Relaxed structures from a DFT study of these cases:
- bis(cyclopentadienyl)dihydridomolybdenum adsorbed on bare Cu(111)
- the reaction MoCp2H2 → MoH(C5H5)2* + H* (MoCp2H2 = bis(cyclopentadienyl)dihydridomolybdenum) on bare Cu(111)
- the reaction MoCp2H2 → C10H11Mo* + H* (by C-H scission; MoCp2H2 = bis(cyclopentadienyl)dihydridomolybdenum) on bare Cu(111)
- the reaction MoCp2H2 → MoH2(C5H5)* + C5H5* (MoCp2H2 = bis(cyclopentadienyl)dihydridomolybdenum) on bare Cu(111)

They can include metastable forms and reference structures, such as a clean host or a free molecule. Learned potentials proposed many of the starting structures, and made any amorphous part.

A slab (C10Cu64H12Mo), relaxed in r2SCAN+rVV10 with the first 32 atoms held:
87
Lattice="10.07 0 0 -5.035 8.7209 0 0 0 27.5" pbc="T T F"
Cu 0 1.454 6
Cu 2.518 1.454 6
Cu 5.035 1.454 6
Cu 7.552 1.454 6
Cu -1.259 3.634 6
Cu 1.259 3.634 6
Cu 3.776 3.634 6
Cu 6.294 3.634 6
Cu -2.518 5.814 6
Cu 0 5.814 6
Cu 2.518 5.814 6
Cu 5.035 5.814 6
Cu -3.776 7.994 6
Cu -1.259 7.994 6
Cu 1.259 7.994 6
Cu 3.776 7.994 6
Cu 1.259 0.727 8.056
Cu 3.776 0.727 8.056
Cu 6.294 0.727 8.056
Cu 8.811 0.727 8.056
Cu 0 2.907 8.056
Cu 2.518 2.907 8.056
Cu 5.035 2.907 8.056
Cu 7.552 2.907 8.056
Cu -1.259 5.087 8.056
Cu 1.259 5.087 8.056
Cu 3.776 5.087 8.056
Cu 6.294 5.087 8.056
Cu -2.518 7.267 8.056
Cu 0 7.267 8.056
Cu 2.518 7.267 8.056
Cu 5.035 7.267 8.056
Cu 2.512 0.001 10.083
Cu 5.027 0.029 10.137
Cu 10.058 0.002 10.093
Cu 1.249 2.189 10.083
Cu 6.269 2.171 10.117
Cu 8.8 2.186 10.085
Cu -0.006 4.371 10.085
Cu 2.531 4.353 10.137
Cu 5.007 4.358 10.117
Cu 7.546 4.366 10.08
Cu -1.26 6.544 10.086
Cu 1.25 6.545 10.1
Cu 3.761 6.546 10.096
Cu 6.285 6.541 10.086
Cu 2.506 8.718 10.095
Cu 3.789 2.197 10.156
Cu 2.478 1.443 12.071
Cu 7.555 1.446 12.108
Cu -0.023 1.455 12.121
Cu -1.266 3.639 12.117
Cu 1.229 3.643 12.11
Cu 6.297 3.647 12.07
Cu -2.526 5.822 12.116
Cu -0.013 5.817 12.138
Cu 2.503 5.825 12.148
Cu 5.019 5.837 12.11
Cu -3.796 7.99 12.121
Cu -1.275 7.981 12.111
Cu 1.251 7.993 12.147
Cu 3.763 7.998 12.143
Cu 5.022 1.456 12.332
Cu 3.764 3.639 12.328
H 4.988 1.49 14.11
H 3.816 3.592 14.109
H 6.012 4.935 14.336
H 2.808 0.133 14.353
H 1.511 2.468 14.361
H 7.302 2.597 14.369
C 2.793 0.841 15.173
C 2.107 2.077 15.177
C 6.706 2.996 15.18
C 6.022 4.234 15.162
Mo 4.403 2.542 15.421
C 3.48 0.694 16.403
C 6.458 2.355 16.417
C 2.349 2.73 16.41
C 5.333 4.394 16.389
H 6.87 1.411 16.734
H 1.93 3.674 16.719
H 4.755 5.256 16.682
H -0.976 8.558 16.706
C 3.182 1.858 17.182
C 5.624 3.236 17.179
H 3.48 2.02 18.204
H 5.321 3.083 18.2

A slab (C10Cu64H12Mo), relaxed in r2SCAN+rVV10 with the first 32 atoms held:
87
Lattice="10.07 0 0 -5.035 8.7209 0 0 0 27.5" pbc="T T F"
Cu 0 1.454 6
Cu 2.518 1.454 6
Cu 5.035 1.454 6
Cu 7.552 1.454 6
Cu -1.259 3.634 6
Cu 1.259 3.634 6
Cu 3.776 3.634 6
Cu 6.294 3.634 6
Cu -2.518 5.814 6
Cu 0 5.814 6
Cu 2.518 5.814 6
Cu 5.035 5.814 6
Cu -3.776 7.994 6
Cu -1.259 7.994 6
Cu 1.259 7.994 6
Cu 3.776 7.994 6
Cu 1.259 0.727 8.056
Cu 3.776 0.727 8.056
Cu 6.294 0.727 8.056
Cu 8.811 0.727 8.056
Cu 0 2.907 8.056
Cu 2.518 2.907 8.056
Cu 5.035 2.907 8.056
Cu 7.552 2.907 8.056
Cu -1.259 5.087 8.056
Cu 1.259 5.087 8.056
Cu 3.776 5.087 8.056
Cu 6.294 5.087 8.056
Cu -2.518 7.267 8.056
Cu 0 7.267 8.056
Cu 2.518 7.267 8.056
Cu 5.035 7.267 8.056
Cu -0.001 0.005 10.087
Cu 2.509 0.004 10.1
Cu 5.021 0.006 10.097
Cu 7.543 0 10.086
Cu 1.249 2.209 10.139
Cu 3.765 2.177 10.094
Cu 6.281 2.183 10.093
Cu 8.807 2.18 10.085
Cu 2.49 4.352 10.119
Cu 5.024 4.367 10.083
Cu 7.543 4.368 10.083
Cu -1.244 6.535 10.136
Cu 1.232 6.541 10.118
Cu 3.77 6.546 10.081
Cu -3.783 6.552 10.084
Cu 0.012 4.379 10.155
Cu -0.016 1.438 12.122
Cu 7.532 1.449 12.118
Cu 2.51 1.453 12.147
Cu 5.021 1.461 12.143
Cu -1.297 3.624 12.073
Cu 3.777 3.628 12.102
Cu 6.27 3.637 12.122
Cu -2.545 5.821 12.104
Cu 2.521 5.827 12.073
Cu 5.03 5.819 12.118
Cu -3.787 7.996 12.138
Cu -1.273 8.006 12.147
Cu 1.244 8.02 12.119
Cu 3.77 8.004 12.114
Cu 1.237 3.633 12.329
Cu -0.004 5.826 12.324
H 1.076 3.615 14.095
H 0.179 5.865 14.089
H -1.421 2.788 14.211
H 2.679 6.693 14.202
H 3.533 4.171 14.506
H -2.279 5.309 14.506
C -1.27 3.412 15.085
C 2.527 6.072 15.078
C -1.736 4.738 15.248
C 2.992 4.747 15.246
Mo 0.628 4.744 15.396
C -0.574 3.017 16.259
C 1.833 6.473 16.252
H -0.156 2.041 16.449
H 1.418 7.45 16.439
C 2.592 4.29 16.52
C -1.335 5.201 16.519
H 2.803 3.318 16.938
H -1.548 6.173 16.934
C -0.634 4.127 17.157
C 1.892 5.366 17.155
H -0.259 4.132 18.167
H 1.519 5.366 18.164

A slab (C10Cu64H12Mo), relaxed in r2SCAN+rVV10 with the first 32 atoms held:
87
Lattice="10.07 0 0 -5.035 8.7209 0 0 0 27.5" pbc="T T F"
Cu 0 1.454 6
Cu 2.518 1.454 6
Cu 5.035 1.454 6
Cu 7.552 1.454 6
Cu -1.259 3.634 6
Cu 1.259 3.634 6
Cu 3.776 3.634 6
Cu 6.294 3.634 6
Cu -2.518 5.814 6
Cu 0 5.814 6
Cu 2.518 5.814 6
Cu 5.035 5.814 6
Cu -3.776 7.994 6
Cu -1.259 7.994 6
Cu 1.259 7.994 6
Cu 3.776 7.994 6
Cu 1.259 0.727 8.056
Cu 3.776 0.727 8.056
Cu 6.294 0.727 8.056
Cu 8.811 0.727 8.056
Cu 0 2.907 8.056
Cu 2.518 2.907 8.056
Cu 5.035 2.907 8.056
Cu 7.552 2.907 8.056
Cu -1.259 5.087 8.056
Cu 1.259 5.087 8.056
Cu 3.776 5.087 8.056
Cu 6.294 5.087 8.056
Cu -2.518 7.267 8.056
Cu 0 7.267 8.056
Cu 2.518 7.267 8.056
Cu 5.035 7.267 8.056
Cu 2.508 0.005 10.08
Cu 5.046 -0.001 10.118
Cu 10.06 0.011 10.084
Cu 1.244 2.185 10.086
Cu 3.769 2.18 10.086
Cu 6.293 2.187 10.096
Cu 8.804 2.185 10.101
Cu -0.007 4.389 10.138
Cu 2.506 4.361 10.084
Cu 5.031 4.363 10.093
Cu 7.548 4.358 10.094
Cu -1.249 6.532 10.118
Cu 3.77 6.548 10.083
Cu 6.289 6.547 10.084
Cu 2.487 8.715 10.135
Cu 1.231 6.559 10.155
Cu -0.008 1.456 12.139
Cu 2.504 1.462 12.115
Cu 5.03 1.479 12.115
Cu 7.547 1.465 12.147
Cu -1.271 3.634 12.147
Cu 1.254 3.618 12.118
Cu 3.777 3.629 12.118
Cu 6.287 3.64 12.144
Cu -2.538 5.808 12.104
Cu 2.536 5.803 12.073
Cu 5.038 5.816 12.122
Cu -3.79 8 12.119
Cu -1.283 8.008 12.072
Cu 3.785 8.002 12.104
Cu -0.001 5.815 12.327
Cu 1.247 8.003 12.328
H 0.122 5.824 14.099
H 1.137 8.02 14.099
H 2.526 4.803 14.241
H 3.791 0.347 14.256
H -2.288 6.612 14.445
H 3.554 7.265 14.462
C 2.432 5.454 15.103
C -1.16 8.409 15.113
C 2.984 6.75 15.225
C -1.719 7.114 15.216
Mo 0.631 6.921 15.406
C 1.728 5.136 16.295
C -0.459 8.707 16.311
H 5.062 0.92 16.543
H 1.249 4.196 16.516
C -1.375 6.573 16.476
C 2.632 7.273 16.49
H -1.672 5.607 16.851
H 2.919 8.237 16.877
C 1.873 6.263 17.164
C -0.613 7.571 17.166
H 1.52 6.316 18.18
H -0.264 7.504 18.182

A slab (C10Cu64H12Mo), relaxed in r2SCAN+rVV10 with the first 32 atoms held:
87
Lattice="10.07 0 0 -5.035 8.7209 0 0 0 27.5" pbc="T T F"
Cu 0 1.454 6
Cu 2.518 1.454 6
Cu 5.035 1.454 6
Cu 7.552 1.454 6
Cu -1.259 3.634 6
Cu 1.259 3.634 6
Cu 3.776 3.634 6
Cu 6.294 3.634 6
Cu -2.518 5.814 6
Cu 0 5.814 6
Cu 2.518 5.814 6
Cu 5.035 5.814 6
Cu -3.776 7.994 6
Cu -1.259 7.994 6
Cu 1.259 7.994 6
Cu 3.776 7.994 6
Cu 1.259 0.727 8.056
Cu 3.776 0.727 8.056
Cu 6.294 0.727 8.056
Cu 8.811 0.727 8.056
Cu 0 2.907 8.056
Cu 2.518 2.907 8.056
Cu 5.035 2.907 8.056
Cu 7.552 2.907 8.056
Cu -1.259 5.087 8.056
Cu 1.259 5.087 8.056
Cu 3.776 5.087 8.056
Cu 6.294 5.087 8.056
Cu -2.518 7.267 8.056
Cu 0 7.267 8.056
Cu 2.518 7.267 8.056
Cu 5.035 7.267 8.056
Cu -0.007 0.011 10.083
Cu 5.009 0.001 10.118
Cu 7.546 0.005 10.08
Cu -1.26 2.185 10.088
Cu 1.25 2.184 10.099
Cu 3.762 2.186 10.098
Cu 6.284 2.18 10.087
Cu -0.01 4.388 10.139
Cu 2.506 4.357 10.093
Cu 5.023 4.363 10.093
Cu 7.548 4.36 10.086
Cu 1.231 6.532 10.119
Cu 3.765 6.547 10.083
Cu 6.284 6.547 10.083
Cu -2.503 8.715 10.135
Cu -1.248 6.559 10.154
Cu -0.011 1.455 12.138
Cu 2.503 1.466 12.146
Cu 5.021 1.479 12.121
Cu 7.546 1.463 12.114
Cu -1.275 3.618 12.124
Cu 1.251 3.632 12.146
Cu 3.762 3.641 12.143
Cu 6.273 3.629 12.119
Cu -2.556 5.804 12.074
Cu 2.517 5.808 12.101
Cu 5.011 5.817 12.121
Cu -3.803 8.001 12.101
Cu 1.263 8.007 12.073
Cu 3.772 7.999 12.117
Cu -0.024 5.811 12.326
Cu -1.261 8.006 12.322
H -0.224 5.779 14.093
H -1.06 8.048 14.087
H 6.495 0.094 14.205
H -2.742 5.007 14.216
H 2.246 6.269 14.501
H -3.53 7.555 14.49
C -2.576 5.634 15.086
C 1.292 8.196 15.079
C 1.72 6.857 15.243
C -3.005 6.973 15.238
Mo -0.642 6.917 15.396
C -1.896 5.228 16.266
C 0.609 8.613 16.254
H 5.256 0.879 16.443
H -1.507 4.243 16.464
C 1.309 6.408 16.516
C -2.595 7.435 16.507
H 1.493 5.43 16.932
H -2.782 8.416 16.914
C -1.926 6.347 17.155
C 0.639 7.502 17.154
H -1.555 6.348 18.166
H 0.267 7.509 18.164

A slab (C10Cu64H12Mo), relaxed in r2SCAN+rVV10 with the first 32 atoms held:
87
Lattice="10.07 0 0 -5.035 8.7209 0 0 0 27.5" pbc="T T F"
Cu 0 1.454 6
Cu 2.518 1.454 6
Cu 5.035 1.454 6
Cu 7.552 1.454 6
Cu -1.259 3.634 6
Cu 1.259 3.634 6
Cu 3.776 3.634 6
Cu 6.294 3.634 6
Cu -2.518 5.814 6
Cu 0 5.814 6
Cu 2.518 5.814 6
Cu 5.035 5.814 6
Cu -3.776 7.994 6
Cu -1.259 7.994 6
Cu 1.259 7.994 6
Cu 3.776 7.994 6
Cu 1.259 0.727 8.056
Cu 3.776 0.727 8.056
Cu 6.294 0.727 8.056
Cu 8.811 0.727 8.056
Cu 0 2.907 8.056
Cu 2.518 2.907 8.056
Cu 5.035 2.907 8.056
Cu 7.552 2.907 8.056
Cu -1.259 5.087 8.056
Cu 1.259 5.087 8.056
Cu 3.776 5.087 8.056
Cu 6.294 5.087 8.056
Cu -2.518 7.267 8.056
Cu 0 7.267 8.056
Cu 2.518 7.267 8.056
Cu 5.035 7.267 8.056
Cu 2.506 0.005 10.084
Cu 5.031 0.006 10.083
Cu 7.549 0.001 10.085
Cu 10.059 0 10.085
Cu 1.248 2.189 10.085
Cu 3.769 2.191 10.093
Cu 6.29 2.188 10.085
Cu 8.804 2.184 10.079
Cu -2.528 4.388 10.117
Cu -0.003 4.387 10.117
Cu 2.515 4.373 10.096
Cu 5.023 4.373 10.095
Cu -3.763 6.534 10.139
Cu 1.231 6.534 10.136
Cu 3.769 6.547 10.1
Cu -1.266 6.522 10.156
Cu -0.008 1.458 12.114
Cu 2.505 1.475 12.12
Cu 5.029 1.475 12.121
Cu 7.542 1.46 12.118
Cu -1.268 3.626 12.07
Cu 1.269 3.637 12.111
Cu 3.768 3.645 12.143
Cu 6.269 3.639 12.107
Cu 2.515 5.823 12.147
Cu 5.018 5.823 12.148
Cu -3.8 8.018 12.114
Cu -1.268 8.035 12.073
Cu 1.262 8.017 12.107
Cu 3.766 8.006 12.138
Cu -2.528 5.829 12.333
Cu -0.009 5.824 12.327
H -0.071 5.797 14.102
H -2.481 5.882 14.107
H -0.186 3.203 14.257
H -2.462 8.46 14.332
H 7.222 3.362 14.444
H 0.206 8.336 14.378
C -0.737 3.569 15.115
C 7.924 3.646 15.217
C -0.451 8.035 15.185
C -1.863 8.1 15.159
Mo -1.272 5.835 15.414
C -0.159 4.06 16.315
C -0.042 7.484 16.423
C -2.368 7.593 16.383
H 0.893 4.078 16.548
C 7.592 4.19 16.478
H 0.977 7.34 16.745
H -3.406 7.551 16.67
H 6.595 4.353 16.855
C -1.246 4.426 17.17
C -1.233 7.232 17.177
H -1.153 4.761 18.189
H -1.269 6.89 18.197

A slab (C10Cu64H12Mo), relaxed in r2SCAN+rVV10 with the first 32 atoms held:
87
Lattice="10.07 0 0 -5.035 8.7209 0 0 0 27.5" pbc="T T F"
Cu 0 1.454 6
Cu 2.518 1.454 6
Cu 5.035 1.454 6
Cu 7.552 1.454 6
Cu -1.259 3.634 6
Cu 1.259 3.634 6
Cu 3.776 3.634 6
Cu 6.294 3.634 6
Cu -2.518 5.814 6
Cu 0 5.814 6
Cu 2.518 5.814 6
Cu 5.035 5.814 6
Cu -3.776 7.994 6
Cu -1.259 7.994 6
Cu 1.259 7.994 6
Cu 3.776 7.994 6
Cu 1.259 0.727 8.056
Cu 3.776 0.727 8.056
Cu 6.294 0.727 8.056
Cu 8.811 0.727 8.056
Cu 0 2.907 8.056
Cu 2.518 2.907 8.056
Cu 5.035 2.907 8.056
Cu 7.552 2.907 8.056
Cu -1.259 5.087 8.056
Cu 1.259 5.087 8.056
Cu 3.776 5.087 8.056
Cu 6.294 5.087 8.056
Cu -2.518 7.267 8.056
Cu 0 7.267 8.056
Cu 2.518 7.267 8.056
Cu 5.035 7.267 8.056
Cu 2.508 0.006 10.08
Cu 10.059 0.011 10.086
Cu 1.244 2.184 10.086
Cu 3.768 2.181 10.085
Cu 6.293 2.186 10.095
Cu 8.803 2.184 10.101
Cu -0.009 4.39 10.137
Cu 2.507 4.361 10.083
Cu 5.03 4.363 10.093
Cu 7.547 4.358 10.096
Cu -3.78 6.547 10.085
Cu -1.251 6.531 10.118
Cu 3.77 6.55 10.083
Cu 0.012 8.717 10.118
Cu 2.488 8.713 10.138
Cu 1.229 6.557 10.156
Cu -0.006 1.459 12.139
Cu 2.505 1.462 12.119
Cu 5.03 1.476 12.106
Cu 7.546 1.463 12.148
Cu -1.271 3.633 12.148
Cu 1.257 3.622 12.109
Cu 3.776 3.63 12.123
Cu 6.286 3.637 12.144
Cu -2.541 5.806 12.111
Cu 2.538 5.802 12.071
Cu 5.04 5.816 12.12
Cu -3.79 8.001 12.117
Cu -1.284 8.009 12.071
Cu 3.787 8.005 12.114
Cu -0.01 5.818 12.332
Cu 1.253 7.996 12.33
H -0.046 5.876 14.108
H 1.24 7.912 14.107
H 3.42 6.51 14.27
H -2.264 7.19 14.324
H 4.223 0.711 14.379
H 1.942 4.289 14.444
C 2.823 6.215 15.125
C 2.047 5.036 15.221
C -1.654 7.525 15.154
C -0.887 8.713 15.184
Mo 0.598 6.895 15.419
C 2.685 6.958 16.327
C 4.825 0.067 16.425
C -1.475 6.833 16.378
C 1.405 5.019 16.479
H 3.198 7.875 16.566
H -1.964 5.916 16.664
H 5.461 0.875 16.751
H 0.762 4.236 16.85
C 1.819 6.199 17.177
C -0.595 7.631 17.177
H 1.573 6.445 18.195
H -0.322 7.427 18.198

A slab (C10Cu64H12Mo), relaxed in r2SCAN+rVV10 with the first 32 atoms held:
87
Lattice="10.07 0 0 -5.035 8.7209 0 0 0 27.5" pbc="T T F"
Cu 0 1.454 6
Cu 2.518 1.454 6
Cu 5.035 1.454 6
Cu 7.552 1.454 6
Cu -1.259 3.634 6
Cu 1.259 3.634 6
Cu 3.776 3.634 6
Cu 6.294 3.634 6
Cu -2.518 5.814 6
Cu 0 5.814 6
Cu 2.518 5.814 6
Cu 5.035 5.814 6
Cu -3.776 7.994 6
Cu -1.259 7.994 6
Cu 1.259 7.994 6
Cu 3.776 7.994 6
Cu 1.259 0.727 8.056
Cu 3.776 0.727 8.056
Cu 6.294 0.727 8.056
Cu 8.811 0.727 8.056
Cu 0 2.907 8.056
Cu 2.518 2.907 8.056
Cu 5.035 2.907 8.056
Cu 7.552 2.907 8.056
Cu -1.259 5.087 8.056
Cu 1.259 5.087 8.056
Cu 3.776 5.087 8.056
Cu 6.294 5.087 8.056
Cu -2.518 7.267 8.056
Cu 0 7.267 8.056
Cu 2.518 7.267 8.056
Cu 5.035 7.267 8.056
Cu 5.035 0.004 10.093
Cu 7.547 0.004 10.095
Cu 10.059 0.015 10.09
Cu 1.243 2.199 10.113
Cu 3.756 2.169 10.1
Cu 6.294 2.177 10.08
Cu -2.501 4.347 10.102
Cu 2.488 4.358 10.107
Cu 5.032 4.369 10.065
Cu -1.244 6.535 10.115
Cu 1.224 6.533 10.138
Cu 3.768 6.548 10.078
Cu -3.781 6.565 10.102
Cu -2.522 8.715 10.07
Cu -1.246 2.194 10.154
Cu -0.019 4.379 10.163
Cu 2.524 1.429 12.136
Cu 5.035 1.458 12.127
Cu 7.544 1.453 12.133
Cu 3.795 3.635 12.074
Cu 6.278 3.627 12.069
Cu -2.53 5.818 12.065
Cu 2.535 5.837 12.092
Cu 5.025 5.817 12.106
Cu -1.241 8.003 12.101
Cu 1.257 8.011 12.14
Cu 3.756 7.99 12.125
Cu -0.011 1.439 12.211
Cu 1.218 3.662 12.187
Cu -3.785 7.999 12.165
Cu -1.247 3.627 12.311
Cu -0.012 5.823 12.367
H 1.28 0.721 13.121
H 2.304 3.19 13.822
H 0.022 6.042 14.097
H -2.743 6.232 14.117
H 6.875 3.555 14.295
H 2.5 5.752 14.642
C 1.812 3.63 14.693
C -2.42 5.572 14.915
C 7.398 4.174 15.011
Mo -0.321 4.604 15.069
C 2.006 4.952 15.177
H 0.849 1.833 15.588
C 1.097 2.88 15.661
C -1.773 6.019 16.105
C -2.152 3.735 16.242
H -1.527 7.038 16.353
C 1.432 5.042 16.463
H 7.914 2.716 16.598
C 0.896 3.749 16.773
C -1.625 4.872 16.927
H 1.435 5.91 17.103
H 0.438 3.461 17.704
H -1.202 4.873 17.918

A slab (C10Cu64H12Mo), relaxed in r2SCAN+rVV10 with the first 32 atoms held:
87
Lattice="10.07 0 0 -5.035 8.7209 0 0 0 27.5" pbc="T T F"
Cu 0 1.454 6
Cu 2.518 1.454 6
Cu 5.035 1.454 6
Cu 7.552 1.454 6
Cu -1.259 3.634 6
Cu 1.259 3.634 6
Cu 3.776 3.634 6
Cu 6.294 3.634 6
Cu -2.518 5.814 6
Cu 0 5.814 6
Cu 2.518 5.814 6
Cu 5.035 5.814 6
Cu -3.776 7.994 6
Cu -1.259 7.994 6
Cu 1.259 7.994 6
Cu 3.776 7.994 6
Cu 1.259 0.727 8.056
Cu 3.776 0.727 8.056
Cu 6.294 0.727 8.056
Cu 8.811 0.727 8.056
Cu 0 2.907 8.056
Cu 2.518 2.907 8.056
Cu 5.035 2.907 8.056
Cu 7.552 2.907 8.056
Cu -1.259 5.087 8.056
Cu 1.259 5.087 8.056
Cu 3.776 5.087 8.056
Cu 6.294 5.087 8.056
Cu -2.518 7.267 8.056
Cu 0 7.267 8.056
Cu 2.518 7.267 8.056
Cu 5.035 7.267 8.056
Cu 6.28 2.146 10.027
Cu -2.497 4.386 10.029
Cu 0.011 0.01 10.14
Cu 2.495 0.013 10.14
Cu 5.016 0.011 10.108
Cu 1.256 2.165 10.14
Cu 8.806 2.182 10.12
Cu -0.001 4.363 10.096
Cu 2.522 4.352 10.111
Cu 5.016 4.37 10.071
Cu 1.251 6.545 10.091
Cu 3.785 6.542 10.112
Cu -1.277 6.551 10.108
Cu 6.283 6.55 10.145
Cu 2.515 8.72 10.099
Cu 3.761 2.184 10.152
Cu 6.362 3.589 11.904
Cu 7.508 1.456 12.147
Cu -1.283 3.669 12.144
Cu 1.229 3.669 12.106
Cu -0.015 5.826 12.145
Cu 2.482 5.835 12.125
Cu -1.24 7.983 12.116
Cu 1.241 8.001 12.145
Cu 3.734 8.005 12.112
Cu -0.069 1.496 12.197
Cu 2.543 1.473 12.225
Cu 5.066 1.488 12.2
Cu 3.774 3.662 12.215
Cu -2.528 5.765 12.193
Cu 5.011 5.803 12.207
Cu -3.775 7.958 12.212
H 3.942 3.693 13.93
H 5.173 5.659 13.917
Mo 5.651 3.991 14.113
C 0.21 1.408 14.342
C 2.432 0.794 14.371
C 1.552 1.902 14.363
C -3.397 8.317 14.367
C -4.762 8.703 14.36
H 1.834 2.935 14.519
H 4.464 8.038 14.501
H 3.495 0.836 14.566
H -0.667 2 14.564
H -3.028 7.321 14.577
H 7.671 2.415 15.607
C 6.86 3.102 15.785
H -2.205 5.106 15.823
C 6.965 4.521 15.93
H 5.086 1.74 15.996
C 5.487 2.741 15.985
C 5.673 5.025 16.227
C 4.763 3.941 16.261
H 5.422 6.065 16.373
H 3.705 4.012 16.455

A slab (C10Cu64H12Mo), relaxed in r2SCAN+rVV10 with the first 32 atoms held:
87
Lattice="10.07 0 0 -5.035 8.7209 0 0 0 27.5" pbc="T T F"
Cu 0 1.454 6
Cu 2.518 1.454 6
Cu 5.035 1.454 6
Cu 7.552 1.454 6
Cu -1.259 3.634 6
Cu 1.259 3.634 6
Cu 3.776 3.634 6
Cu 6.294 3.634 6
Cu -2.518 5.814 6
Cu 0 5.814 6
Cu 2.518 5.814 6
Cu 5.035 5.814 6
Cu -3.776 7.994 6
Cu -1.259 7.994 6
Cu 1.259 7.994 6
Cu 3.776 7.994 6
Cu 1.259 0.727 8.056
Cu 3.776 0.727 8.056
Cu 6.294 0.727 8.056
Cu 8.811 0.727 8.056
Cu 0 2.907 8.056
Cu 2.518 2.907 8.056
Cu 5.035 2.907 8.056
Cu 7.552 2.907 8.056
Cu -1.259 5.087 8.056
Cu 1.259 5.087 8.056
Cu 3.776 5.087 8.056
Cu 6.294 5.087 8.056
Cu -2.518 7.267 8.056
Cu 0 7.267 8.056
Cu 2.518 7.267 8.056
Cu 5.035 7.267 8.056
Cu 2.501 0.009 10.072
Cu 5.049 0.001 10.102
Cu 1.245 2.188 10.089
Cu 3.773 2.196 10.103
Cu 6.288 2.198 10.106
Cu 8.806 2.173 10.075
Cu 0 4.386 10.115
Cu 2.523 4.37 10.123
Cu 5.032 4.362 10.064
Cu 7.535 4.376 10.119
Cu -3.759 6.526 10.138
Cu -1.253 6.54 10.103
Cu 1.234 6.548 10.143
Cu 3.761 6.522 10.123
Cu 2.493 8.706 10.115
Cu 5.025 8.719 10.075
Cu -1.295 8.071 12.043
Cu -0.008 1.445 12.131
Cu 2.501 1.476 12.126
Cu 5.03 1.466 12.125
Cu 7.547 1.457 12.122
Cu -1.275 3.571 12.074
Cu 1.259 3.607 12.126
Cu -3.801 8.012 12.115
Cu 3.786 7.997 12.095
Cu 3.787 3.638 12.175
Cu 6.286 3.637 12.178
Cu -0.027 5.829 12.246
Cu 2.468 5.818 12.193
Cu 5.047 5.808 12.16
Cu -2.469 5.826 12.26
Cu 1.244 8.028 12.261
H 5.051 4.365 13.129
H 1.351 5.393 13.576
C -1.223 5.982 13.926
H 0.789 7.953 13.934
H 3.788 5.761 14.448
H -1.693 8.138 14.425
H -0.672 3.889 14.578
H 3.221 8.369 14.593
C -1.414 7.151 14.773
C -0.867 4.916 14.858
Mo 0.799 6.494 14.931
C 3.151 6.227 15.187
C 2.855 7.607 15.269
C -1.193 6.812 16.117
C -0.853 5.429 16.171
C 2.457 5.551 16.221
H 2.495 4.491 16.416
C 1.976 7.818 16.366
H 6.633 0.05 16.701
C 1.749 6.542 16.971
H -1.248 7.486 16.961
H -0.615 4.872 17.065
H 1.16 6.363 17.856

A slab (C10Cu64H12Mo), relaxed in r2SCAN+rVV10 with the first 32 atoms held:
87
Lattice="10.07 0 0 -5.035 8.7209 0 0 0 27.5" pbc="T T F"
Cu 0 1.454 6
Cu 2.518 1.454 6
Cu 5.035 1.454 6
Cu 7.553 1.454 6
Cu -1.259 3.634 6
Cu 1.259 3.634 6
Cu 3.776 3.634 6
Cu 6.294 3.634 6
Cu -2.517 5.814 6
Cu 0 5.814 6
Cu 2.517 5.814 6
Cu 5.035 5.814 6
Cu -3.776 7.994 6
Cu -1.259 7.994 6
Cu 1.259 7.994 6
Cu 3.776 7.994 6
Cu 1.259 0.727 8.055
Cu 3.776 0.727 8.055
Cu 6.294 0.727 8.055
Cu 8.811 0.727 8.055
Cu 0 2.907 8.055
Cu 2.517 2.907 8.055
Cu 5.035 2.907 8.055
Cu 7.552 2.907 8.055
Cu -1.259 5.087 8.055
Cu 1.259 5.087 8.055
Cu 3.776 5.087 8.055
Cu 6.294 5.087 8.055
Cu -2.518 7.267 8.055
Cu 0 7.267 8.055
Cu 2.518 7.267 8.055
Cu 5.035 7.267 8.055
Cu 10.065 0.005 10.085
Cu -1.266 2.2 10.086
Cu 1.256 2.201 10.089
Cu 3.774 2.18 10.091
Cu 6.285 2.181 10.09
Cu -2.514 4.369 10.103
Cu -0.005 4.362 10.079
Cu 2.504 4.369 10.105
Cu 5.03 4.369 10.088
Cu -3.764 6.527 10.132
Cu 3.755 6.526 10.131
Cu -1.281 6.567 10.1
Cu 1.272 6.567 10.098
Cu -2.511 8.711 10.11
Cu -0.005 8.698 10.141
Cu 2.5 8.709 10.108
Cu -0.004 5.86 12.006
Cu -0.007 1.449 12.108
Cu 2.489 1.471 12.075
Cu 5.028 1.47 12.117
Cu 7.568 1.469 12.07
Cu 3.785 3.633 12.113
Cu 6.27 3.633 12.112
Cu 5.028 5.807 12.148
Cu -3.802 7.993 12.131
Cu 3.788 7.991 12.131
Cu -1.265 3.631 12.184
Cu 1.249 3.632 12.196
Cu -2.515 5.803 12.249
Cu 2.503 5.8 12.244
Cu -1.307 8 12.268
Cu 1.293 8.001 12.266
H -1.706 4.756 13.527
H 1.642 4.76 13.536
C 5.033 0.11 14.127
H 5.041 1.207 14.065
Mo -0.035 4.767 14.295
C -1.17 8.074 14.448
C 1.155 8.057 14.446
H 1.229 2.024 14.646
H -2.138 8.524 14.629
H 2.131 8.49 14.623
H 8.616 2.108 14.67
C 0.704 6.863 15.148
C 0.624 2.722 15.205
C -0.796 2.766 15.218
C -0.735 6.875 15.152
H 1.329 6.482 15.945
H -1.361 6.506 15.952
C 1.105 3.744 16.07
C -1.198 3.813 16.094
H 2.141 3.974 16.265
H -2.215 4.103 16.311
C -0.022 4.402 16.617
H 0.009 5.244 17.292
